Relaxed structures: Ba3LaO4

One point defect at a time was put into Ba3LaO4: O vacancy (next to 5 Ba and 1 La); N interstitial. The perfect cell has 32 atoms. Its lattice was held, and the atoms relaxed.

Ba3LaO4 (C2/m), relaxed in PBEsol:
{"group": "C2/m", "cell": {"a": 12.624, "b": 3.769, "c": 6.613, "beta": 100.68}, "sites": [["Ba", "2a", 0, 0, 0], ["Ba", "4i", 0.2489, 0.5, 0.2498], ["La", "2d", 0, 0.5, 0.5], ["O", "4i", 0.1085, 0, 0.3955], ["O", "4i", 0.1188, 0.5, 0.8431]]}

A neutral O vacancy (next to 5 Ba and 1 La) in Ba3LaO4 (C2/m), 32-atom cell, relaxed in r2SCAN:
31
Lattice="5.1415 -1.9038 6.5656 6.3801 5.7114 -0.001 -1.2386 7.6152 6.5666" pbc="T T T"
O 4.693 3.816 1.031
Ba 2.83 2.003 1.658
O 0.871 3.814 2.607
O 7.257 5.714 2.608
La 5.759 3.804 3.288
La 5.76 7.615 3.279
O 4.249 1.923 3.984
O 4.25 5.711 3.969
Ba 2.297 7.59 4.807
Ba 2.274 3.816 4.931
Ba 8.677 5.713 4.894
O 6.861 3.806 5.534
O 0.456 5.708 5.514
O 6.843 7.611 5.53
Ba 5.194 5.671 6.539
Ba 5.187 9.55 6.543
Ba 5.125 1.917 6.582
Ba -1.209 7.61 6.59
O 3.432 3.805 7.59
O 9.823 5.709 7.584
Ba 8.018 3.812 8.192
Ba 1.596 5.622 8.231
Ba 7.998 7.606 8.192
O 5.977 5.735 9.138
O 6.002 9.496 9.185
La 4.508 3.808 9.844
La 4.559 7.621 9.96
O 9.389 7.612 10.534
O 3.011 5.697 10.562
Ba 7.435 9.518 11.513
O 5.592 7.623 12.091

A neutral O vacancy (next to 5 Ba and 1 La) in Ba3LaO4 (C2/m), 32-atom cell, relaxed in PBEsol:
31
Lattice="5.0869 -1.8846 6.4978 6.312 5.6539 -0.0007 -1.2251 7.5386 6.4986" pbc="T T T"
O 4.637 3.77 1.018
Ba 2.793 1.987 1.641
O 0.873 3.76 2.572
O 7.185 5.656 2.579
La 5.696 7.537 3.245
La 5.697 3.769 3.252
O 4.209 1.893 3.928
O 4.202 5.654 3.936
Ba 8.585 5.657 4.845
Ba 2.268 7.508 4.759
Ba 2.251 3.772 4.88
O 6.779 3.783 5.489
O 0.451 5.637 5.477
O 6.765 7.533 5.478
Ba 5.067 1.897 6.513
Ba 5.139 5.609 6.467
Ba -1.2 7.532 6.522
Ba 5.128 9.459 6.469
O 3.395 3.774 7.513
O 9.715 5.651 7.504
Ba 7.93 3.773 8.11
Ba 1.573 5.562 8.149
Ba 7.911 7.531 8.108
O 5.924 5.679 9.056
O 5.949 9.414 9.08
La 4.462 3.768 9.741
La 4.517 7.547 9.864
O 2.99 5.649 10.441
O 9.286 7.536 10.428
Ba 7.357 9.43 11.394
O 5.538 7.544 11.957

A neutral N interstitial in Ba3LaO4 (C2/m), 32-atom cell, relaxed in r2SCAN:
33
Lattice="5.1415 -1.9038 6.5656 6.3801 5.7114 -0.001 -1.2386 7.6152 6.5666" pbc="T T T"
O 4.684 3.726 1.076
Ba 2.957 1.786 1.652
O 0.984 3.716 2.503
O 7.439 5.451 2.595
La 5.818 3.695 3.3
La 5.826 7.507 3.299
O 4.273 5.525 3.945
O 4.244 1.842 3.958
N 4.335 8.942 4.145
Ba 2.33 3.704 4.908
Ba 2.347 7.455 4.942
Ba 8.713 5.624 4.957
O 0.421 5.542 5.508
O 6.895 3.743 5.576
O 6.998 7.533 5.572
Ba 5.212 1.762 6.536
Ba 5.209 5.649 6.544
Ba 5.238 9.367 6.562
Ba 5.233 13.203 6.589
O 3.687 3.684 7.137
O 9.885 5.565 7.562
O 3.476 7.499 7.656
Ba 8.069 3.743 8.222
Ba 1.705 5.601 8.222
Ba 8.12 7.523 8.285
O 6.078 5.586 9.15
O 5.894 9.449 9.223
O 8.758 9.48 9.545
La 4.542 3.638 9.824
La 4.607 7.514 9.879
O 3.091 6.07 10.806
Ba 7.471 9.415 11.547
O 5.748 7.456 12.155

A neutral N interstitial in Ba3LaO4 (C2/m), 32-atom cell, relaxed in PBEsol:
33
Lattice="5.0869 -1.8846 6.4978 6.312 5.6539 -0.0007 -1.2251 7.5386 6.4986" pbc="T T T"
O 4.633 3.689 1.072
Ba 2.929 1.771 1.633
O 0.971 3.681 2.482
O 7.357 5.401 2.581
La 5.754 3.659 3.272
La 5.778 7.427 3.258
O 4.197 1.815 3.915
O 4.23 5.481 3.901
N 4.279 8.865 4.103
Ba 2.307 3.671 4.861
Ba 8.624 5.564 4.91
Ba 2.328 7.38 4.893
O 0.414 5.481 5.448
O 6.818 3.709 5.522
O 6.923 7.464 5.497
Ba 5.16 1.746 6.472
Ba 5.154 5.6 6.477
Ba -1.129 7.413 6.52
Ba 5.187 9.273 6.494
O 3.656 3.652 7.065
O 9.786 5.508 7.488
O 3.436 7.425 7.58
Ba 7.986 3.708 8.138
Ba 1.68 5.552 8.133
Ba 8.029 7.436 8.197
O 6.016 5.527 9.058
O 5.83 9.351 9.132
O 8.648 9.378 9.433
La 4.498 3.606 9.721
La 4.56 7.437 9.777
O 3.053 5.985 10.695
Ba 7.39 9.319 11.43
O 5.684 7.375 12.021
